Relaxed crystal structures

Mo8Ga41 (R-3), relaxed in r2SCAN:
{"group": "R-3", "cell": {"a": 14.018, "c": 14.936}, "sites": [["Mo", "6c", 0, 0, 0.3033], ["Mo", "18f", 0.0151, 0.3049, 0.0981], ["Ga", "3a", 0, 0, 0], ["Ga", "3b", 0, 0, 0.5], ["Ga", "9d", 0.5, 0, 0.5], ["Ga", "18f", -0.0012, 0.8148, 0.2846], ["Ga", "18f", 0.0089, 0.3197, 0.2684], ["Ga", "18f", 0.0118, 0.1286, 0.1687], ["Ga", "18f", 0.0177, 0.8515, 0.6036], ["Ga", "18f", 0.0169, 0.4819, 0.1607], ["Ga", "18f", 0.1031, 0.5619, 0.6695]]}

Mo8Ga41O (P1), no spin, relaxed in r2SCAN:
{"group": "P1", "cell": {"a": 9.476, "b": 9.56, "c": 9.549, "alpha": 94.74, "beta": 94.77, "gamma": 95.31}, "sites": [["Mo", "1a", 0.3033, 0.3033, 0.3033], ["Mo", "1a", 0.6945, 0.7025, 0.6994], ["Mo", "1a", 0.1243, 0.3954, 0.8032], ["Mo", "1a", 0.3929, 0.7972, 0.1165], ["Mo", "1a", 0.7982, 0.1186, 0.3951], ["Mo", "1a", 0.8892, 0.6225, 0.2069], ["Mo", "1a", 0.6149, 0.215, 0.892], ["Mo", "1a", 0.2111, 0.9001, 0.6208], ["Ga", "1a", -0.0006, 0.0004, 0.0003], ["Ga", "1a", 0.5107, 0.5027, 0.4953], ["Ga", "1a", 0.0013, 0.0066, 0.5122], ["Ga", "1a", -0.0071, 0.5068, -0.0031], ["Ga", "1a", 0.511, 0.0083, 0.0134], ["Ga", "1a", 0.2957, 0.0998, 0.4645], ["Ga", "1a", 0.1001, 0.4752, 0.2889], ["Ga", "1a", 0.4791, 0.2838, 0.1111], ["Ga", "1a", 0.7203, 0.9028, 0.5326], ["Ga", "1a", 0.9012, 0.5339, 0.718], ["Ga", "1a", 0.5401, 0.7261, 0.9084], ["Ga", "1a", 0.2793, 0.5881, 0.9558], ["Ga", "1a", 0.5745, 0.9591, 0.2881], ["Ga", "1a", 0.9447, 0.2884, 0.5917], ["Ga", "1a", 0.7244, 0.4296, 0.0563], ["Ga", "1a", 0.4275, 0.0583, 0.7299], ["Ga", "1a", 0.0535, 0.7285, 0.4289], ["Ga", "1a", 0.1885, 0.2994, 0.0473], ["Ga", "1a", 0.2564, 0.0391, 0.1644], ["Ga", "1a", 0.0443, 0.1932, 0.3072], ["Ga", "1a", 0.8354, 0.7391, 0.9622], ["Ga", "1a", 0.7109, 0.9665, 0.8179], ["Ga", "1a", 0.9655, 0.82, 0.7249], ["Ga", "1a", 0.6318, 0.447, 0.7632], ["Ga", "1a", 0.4407, 0.7646, 0.6296], ["Ga", "1a", 0.7572, 0.6274, 0.4408], ["Ga", "1a", 0.3846, 0.5655, 0.254], ["Ga", "1a", 0.5621, 0.248, 0.3855], ["Ga", "1a", 0.2319, 0.3843, 0.5555], ["Ga", "1a", 0.1761, 0.636, 0.6854], ["Ga", "1a", 0.6288, 0.6867, 0.1861], ["Ga", "1a", 0.6817, 0.1852, 0.6314], ["Ga", "1a", 0.815, 0.3832, 0.3267], ["Ga", "1a", 0.3789, 0.3254, 0.8311], ["Ga", "1a", 0.3293, 0.8295, 0.3822], ["Ga", "1a", 0.7806, 0.1405, 0.116], ["Ga", "1a", 0.1344, 0.1197, 0.7727], ["Ga", "1a", 0.1223, 0.7578, 0.1494], ["Ga", "1a", 0.237, 0.8861, 0.8996], ["Ga", "1a", 0.8749, 0.9011, 0.2305], ["Ga", "1a", 0.9018, 0.2251, 0.8842], ["O", "1a", 0.124, 0.5491, 0.4891]]}

GaF3 (R-3c), no spin, relaxed in r2SCAN:
{"group": "R-3c", "cell": {"a": 4.936, "c": 13.104}, "sites": [["Ga", "6b", 0, 0, 0], ["F", "18e", 0.6194, 0, 0.25]]}

GaN (P63mc), no spin, relaxed in r2SCAN:
{"group": "P6_3mc", "cell": {"a": 3.183, "c": 5.183}, "sites": [["Ga", "2b", "1/3", "2/3", 0], ["N", "2b", "1/3", "2/3", 0.3769]]}

Mo8Ga41 (R-3), relaxed in revTPSS:
{"group": "R-3", "cell": {"a": 13.93, "c": 14.877}, "sites": [["Mo", "6c", 0, 0, 0.3036], ["Mo", "18f", 0.0161, 0.3045, 0.0978], ["Ga", "3a", 0, 0, 0], ["Ga", "3b", 0, 0, 0.5], ["Ga", "9d", 0.5, 0, 0.5], ["Ga", "18f", 0.0014, 0.8152, 0.2858], ["Ga", "18f", 0.0127, 0.3154, 0.2686], ["Ga", "18f", 0.0101, 0.1247, 0.1651], ["Ga", "18f", 0.0169, 0.85, 0.6075], ["Ga", "18f", 0.0184, 0.4811, 0.1618], ["Ga", "18f", 0.0981, 0.5617, 0.6708]]}
